Relaxed structures: I41/a BaWO4(101) on P21/c Bi2O3(010)

1 cell of BaWO4(101) on 1 of Bi2O3(010), with [010] along [100]; the film is strained by +4.7% and −0.2% in the plane and −2.4% along its normal. The learned potential PET-MAD placed the film on the substrate, for up to three pairs of terminations. DFT then relaxed up to 6 Å on each side of the interface, with the rest of the substrate held and the rest of the film rigid, and the same atoms of each slab alone.

The interface (8 Ba, 20 Bi, 62 O and 8 W atoms), relaxed in r2SCAN+rVV10:
98
Lattice="5.8694 0 0 2.8711 6.8692 0 0 0 53.76" pbc="T T F"
O 6.4 4.808 7.131
Bi 8.233 5.796 7.195
O 3.384 4.24 8.189
Bi 3.431 1.818 8.325
O 1.498 0.028 8.472
O 7.453 6.756 8.94
Bi 5.336 4.848 8.961
O 5.311 2.51 9.08
Bi 0.515 0.858 10.142
O 2.507 2.023 10.198
Bi 1.961 4.389 11.246
O 3.863 5.469 11.151
O 6.83 6.01 12.348
Bi 3.814 1.535 12.363
O 5.921 3.356 12.476
O 2.82 3.513 12.99
O 1.91 0.859 13.118
Bi 4.927 5.334 13.103
Bi 6.785 2.506 14.24
O 4.839 1.423 14.353
O 6.275 4.857 15.142
Bi 8.221 5.941 15.255
Bi 3.491 1.9 16.392
O 3.346 4.293 16.377
O 1.384 0.079 16.505
O 7.356 6.79 17.019
O 5.395 2.576 17.147
Bi 5.249 4.97 17.132
Bi 0.52 0.928 18.269
O 2.466 2.012 18.382
O 3.901 5.447 19.17
Bi 1.955 4.363 19.283
Bi 3.814 1.535 20.42
O 6.83 6.01 20.406
O 5.921 3.356 20.533
O 2.82 3.513 21.048
O 1.897 0.853 21.137
Bi 4.919 5.33 21.137
Bi 6.76 2.461 22.264
O 4.85 1.435 22.393
O 6.245 4.758 23.33
Bi 8.244 5.958 23.373
O 1.297 0.044 24.547
Bi 3.272 2.048 24.532
O 3.417 4.326 24.46
O 7.203 6.767 25.019
Bi 5.35 5.143 25.181
O 4.856 2.511 25.883
O 1.804 2.384 26.065
Bi 6.173 0.941 26.455
Ba 3.223 3.329 28.013
O 7.432 5.503 28.047
O 2.664 0.764 28.38
O 5.572 1.89 28.805
W 6.214 6.182 29.142
O 4.859 5.029 29.352
O 1.64 3.448 30.225
W 6.211 2.243 30.431
O 6.957 6.577 30.726
O 1.074 0.802 31.184
O 4.853 2.832 31.435
Ba 3.245 5.1 31.672
Ba 3.238 1.089 32.921
O 1.601 3.323 33.104
O 5.415 5.379 33.395
O 8.324 6.447 33.863
W 6.146 3.931 34.147
O 4.836 2.74 34.419
O 1.626 1.168 35.17
W 3.187 6.847 35.443
O 6.878 4.33 35.726
O 3.918 5.398 36.194
O 4.861 0.586 36.485
Ba 3.223 2.819 36.669
Ba 6.131 5.674 37.919
O 1.622 1.039 38.101
O 5.436 3.095 38.393
O 2.476 4.163 38.861
W 6.167 1.646 39.144
O 4.857 0.456 39.416
O 4.518 5.753 40.167
W 3.208 4.562 40.44
O 1.03 2.046 40.723
O 3.939 3.114 41.191
O 7.753 5.171 41.483
Ba 3.244 0.535 41.666
Ba 6.111 3.358 42.913
O 4.492 5.622 43.122
O 5.427 0.82 43.387
O 2.406 1.949 43.927
W 3.129 6.221 44.123
O 7.634 5.075 44.34
O 4.559 3.42 45.27
W 3.136 2.342 45.519
O 3.778 6.509 45.733
O 3.69 0.859 46.315
Ba 6.085 5.21 46.429
O 1.976 3.178 46.564

The strained slab of I41/a BaWO4(101) alone (8 Ba, 32 O and 8 W atoms), relaxed in r2SCAN+rVV10:
48
Lattice="5.8694 0 0 2.8711 6.8692 0 0 0 32" pbc="T T F"
O 7.395 5.303 6.732
Ba 3.284 3.263 6.886
O 2.806 0.743 6.994
O 5.59 1.96 7.566
W 6.234 6.128 7.787
O 4.812 5.051 8.041
O 1.727 3.417 8.957
W 6.239 2.26 9.175
O 6.966 6.527 9.375
O 1.073 0.79 9.905
O 4.876 2.863 10.174
Ba 3.264 5.121 10.391
Ba 3.254 1.081 11.631
O 1.617 3.315 11.813
O 5.431 5.371 12.105
O 8.34 6.439 12.573
W 6.162 3.922 12.856
O 4.852 2.732 13.128
O 1.642 1.16 13.879
W 3.203 6.839 14.152
O 6.895 4.322 14.435
O 3.934 5.39 14.903
O 4.877 0.577 15.195
Ba 3.239 2.811 15.378
Ba 6.147 5.666 16.628
O 1.638 1.031 16.811
O 5.452 3.087 17.102
O 2.492 4.155 17.57
W 6.183 1.638 17.854
O 4.873 0.448 18.126
O 4.534 5.745 18.877
W 3.224 4.554 19.15
O 1.046 2.038 19.433
O 3.955 3.106 19.901
O 7.769 5.162 20.192
Ba 3.261 0.527 20.376
Ba 6.127 3.35 21.623
O 4.508 5.613 21.832
O 5.443 0.812 22.097
O 2.422 1.941 22.637
W 3.145 6.213 22.832
O 7.65 5.067 23.05
O 4.575 3.412 23.98
W 3.152 2.334 24.229
O 3.794 6.501 24.443
O 3.706 0.851 25.024
Ba 6.101 5.202 25.138
O 1.992 3.17 25.273
